Relaxed structures: I41/amd Sn(100) on F-43m ScPtSb(110)

6 cells of Sn(100) on 4 of ScPtSb(110), with [001] along [001]; the film is strained by +2.4% and −0.5% in the plane and −1.1% along its normal. The learned potential PET-MAD placed the film on the substrate, for up to three pairs of terminations. DFT then relaxed up to 6 Å on each side of the interface, with the rest of the substrate held and the rest of the film rigid, and the same atoms of each slab alone.

The interface (Pt40Sb40Sc40Sn48), relaxed in r2SCAN+rVV10:
168
Lattice="0 6.3384 0 -17.9278 0 0 0 0 44.8" pbc="T T F"
Sb -15.684 6.236 6.729
Sb -11.202 6.236 6.729
Sb -6.72 6.236 6.729
Sb -2.238 6.236 6.729
Sc -15.684 3.084 7.009
Sc -11.202 3.084 7.009
Sc -6.72 3.084 7.009
Sc -2.238 3.084 7.009
Pt -13.444 1.497 7.092
Pt -8.963 1.497 7.092
Pt -4.481 1.497 7.092
Pt 0.001 1.497 7.092
Sc -13.445 6.318 9.142
Sc -8.963 6.318 9.142
Sc -4.481 6.318 9.142
Sc 0.001 6.318 9.142
Sb -13.446 3.183 9.161
Sb -8.964 3.183 9.161
Sb -4.482 3.183 9.161
Sb 0 3.183 9.161
Pt -15.69 4.739 9.158
Pt -11.208 4.739 9.158
Pt -6.726 4.739 9.158
Pt -2.244 4.739 9.158
Sb -15.687 0 11.393
Sb -11.205 0 11.393
Sb -6.723 0 11.393
Sb -2.241 0 11.393
Pt -13.446 1.585 11.393
Pt -8.964 1.585 11.393
Pt -4.482 1.585 11.393
Pt 0 1.585 11.393
Sc -15.687 3.169 11.393
Sc -11.205 3.169 11.393
Sc -6.723 3.169 11.393
Sc -2.241 3.169 11.393
Sc -13.446 0 13.634
Sc -8.964 0 13.634
Sc -4.482 0 13.634
Sc 0 0 13.634
Sb -13.446 3.169 13.634
Sb -8.964 3.169 13.634
Sb -4.482 3.169 13.634
Sb 0 3.169 13.634
Pt -15.687 4.754 13.634
Pt -11.205 4.754 13.634
Pt -6.723 4.754 13.634
Pt -2.241 4.754 13.634
Sb -15.687 0 15.875
Sb -11.205 0 15.875
Sb -6.723 0 15.875
Sb -2.241 0 15.875
Pt -13.446 1.585 15.875
Pt -8.964 1.585 15.875
Pt -4.482 1.585 15.875
Pt 0 1.585 15.875
Sc -15.687 3.169 15.875
Sc -11.205 3.169 15.875
Sc -6.723 3.169 15.875
Sc -2.241 3.169 15.875
Sc -13.446 0 18.116
Sc -8.964 0 18.116
Sc -4.482 0 18.116
Sc 0 0 18.116
Sb -13.446 3.169 18.116
Sb -8.964 3.169 18.116
Sb -4.482 3.169 18.116
Sb 0 3.169 18.116
Pt -15.687 4.754 18.116
Pt -11.205 4.754 18.116
Pt -6.723 4.754 18.116
Pt -2.241 4.754 18.116
Sb -15.687 0 20.357
Sb -11.205 0 20.357
Sb -6.723 0 20.357
Sb -2.241 0 20.357
Pt -13.446 1.585 20.357
Pt -8.964 1.585 20.357
Pt -4.482 1.585 20.357
Pt 0 1.585 20.357
Sc -15.687 3.169 20.357
Sc -11.205 3.169 20.357
Sc -6.723 3.169 20.357
Sc -2.241 3.169 20.357
Sb -13.438 3.176 22.585
Sb -8.97 3.172 22.589
Sb -4.475 3.173 22.589
Sb -0.007 3.176 22.585
Pt -15.687 4.756 22.574
Pt -11.203 4.767 22.606
Pt -6.723 4.753 22.579
Pt -2.242 4.767 22.606
Sc -13.439 6.335 22.592
Sc -8.969 6.334 22.594
Sc -4.477 6.334 22.593
Sc -0.006 6.335 22.592
Sb -15.686 0.027 24.794
Sb -6.723 0.014 24.806
Pt -13.439 1.577 24.795
Pt -8.965 1.574 24.803
Pt -4.48 1.574 24.803
Pt -0.006 1.577 24.795
Sc -15.687 3.166 24.799
Sc -6.723 3.158 24.808
Sb -11.202 0.04 24.872
Sb -2.243 0.04 24.872
Sc -11.206 3.217 24.862
Sc -2.239 3.218 24.862
Pt -15.687 4.793 26.923
Pt -6.723 4.765 26.943
Sb -13.423 3.211 26.995
Sb -9.002 3.209 26.998
Sb -4.442 3.21 26.998
Sb -0.022 3.212 26.995
Sc -17.877 0.076 27.128
Sc -13.496 0.076 27.128
Sc -8.895 0.079 27.14
Sc -4.55 0.08 27.141
Pt -11.204 4.892 27.094
Pt -2.241 4.893 27.094
Sn -6.721 4.782 29.634
Sn -15.684 5.038 29.588
Sn -12.737 1.888 29.661
Sn -9.678 1.946 29.68
Sn -3.761 1.945 29.679
Sn -0.702 1.891 29.662
Sn -12.639 5.068 29.803
Sn -0.802 5.072 29.804
Sn -9.766 5.166 29.78
Sn -3.675 5.165 29.779
Sn -6.719 1.576 29.869
Sn -15.683 1.883 30.034
Sn -6.72 0.181 32.539
Sn -15.684 6.231 32.456
Sn -6.72 3.393 32.581
Sn -12.691 6.334 32.639
Sn -0.749 6.328 32.642
Sn -9.691 2.966 32.658
Sn -3.749 2.967 32.658
Sn -12.689 3.111 32.662
Sn -0.75 3.105 32.663
Sn -9.706 6.16 32.662
Sn -3.735 6.16 32.661
Sn -15.684 3.114 32.773
Sn -12.694 1.369 35.502
Sn -6.718 1.369 35.502
Sn -0.742 1.369 35.502
Sn -15.681 1.622 35.501
Sn -9.705 1.622 35.501
Sn -3.729 1.622 35.501
Sn -12.694 4.538 35.502
Sn -6.718 4.538 35.502
Sn -0.742 4.538 35.502
Sn -15.681 4.791 35.501
Sn -9.705 4.791 35.501
Sn -3.729 4.791 35.501
Sn -15.69 3.076 38.218
Sn -12.702 3.082 38.216
Sn -9.714 3.076 38.218
Sn -6.726 3.082 38.216
Sn -3.738 3.076 38.218
Sn -0.75 3.082 38.216
Sn -15.69 6.245 38.218
Sn -9.714 6.245 38.218
Sn -3.738 6.245 38.218
Sn -12.702 6.251 38.216
Sn -6.726 6.251 38.216
Sn -0.75 6.251 38.216

The strained slab of I41/amd Sn(100) alone (Sn48), relaxed in r2SCAN+rVV10:
48
Lattice="0 6.3384 0 -17.9278 0 0 0 0 21.6" pbc="T T F"
Sn -12.701 1.735 6.644
Sn -6.725 1.736 6.645
Sn -0.749 1.735 6.645
Sn -15.689 1.753 6.649
Sn -9.713 1.753 6.649
Sn -3.737 1.753 6.649
Sn -15.689 4.922 6.648
Sn -12.701 4.904 6.645
Sn -9.713 4.922 6.649
Sn -6.725 4.905 6.645
Sn -3.737 4.923 6.649
Sn -0.749 4.904 6.646
Sn -15.686 0.094 9.389
Sn -9.71 0.093 9.389
Sn -3.734 0.094 9.389
Sn -12.698 0.23 9.385
Sn -6.722 0.229 9.385
Sn -0.746 0.229 9.386
Sn -15.686 3.264 9.388
Sn -9.71 3.263 9.389
Sn -3.734 3.263 9.389
Sn -12.698 3.398 9.385
Sn -6.722 3.398 9.386
Sn -0.746 3.398 9.386
Sn -12.697 1.614 12.267
Sn -6.721 1.614 12.267
Sn -0.745 1.614 12.267
Sn -15.684 1.867 12.267
Sn -9.708 1.867 12.267
Sn -3.732 1.867 12.267
Sn -12.697 4.783 12.267
Sn -6.721 4.783 12.267
Sn -0.745 4.783 12.267
Sn -15.684 5.036 12.267
Sn -9.708 5.036 12.267
Sn -3.732 5.036 12.267
Sn -15.693 0.152 14.984
Sn -12.704 0.158 14.982
Sn -9.717 0.152 14.984
Sn -6.729 0.158 14.982
Sn -3.741 0.152 14.984
Sn -0.753 0.158 14.982
Sn -15.693 3.321 14.984
Sn -12.704 3.327 14.982
Sn -9.717 3.321 14.984
Sn -6.729 3.327 14.982
Sn -3.741 3.321 14.984
Sn -0.753 3.327 14.982
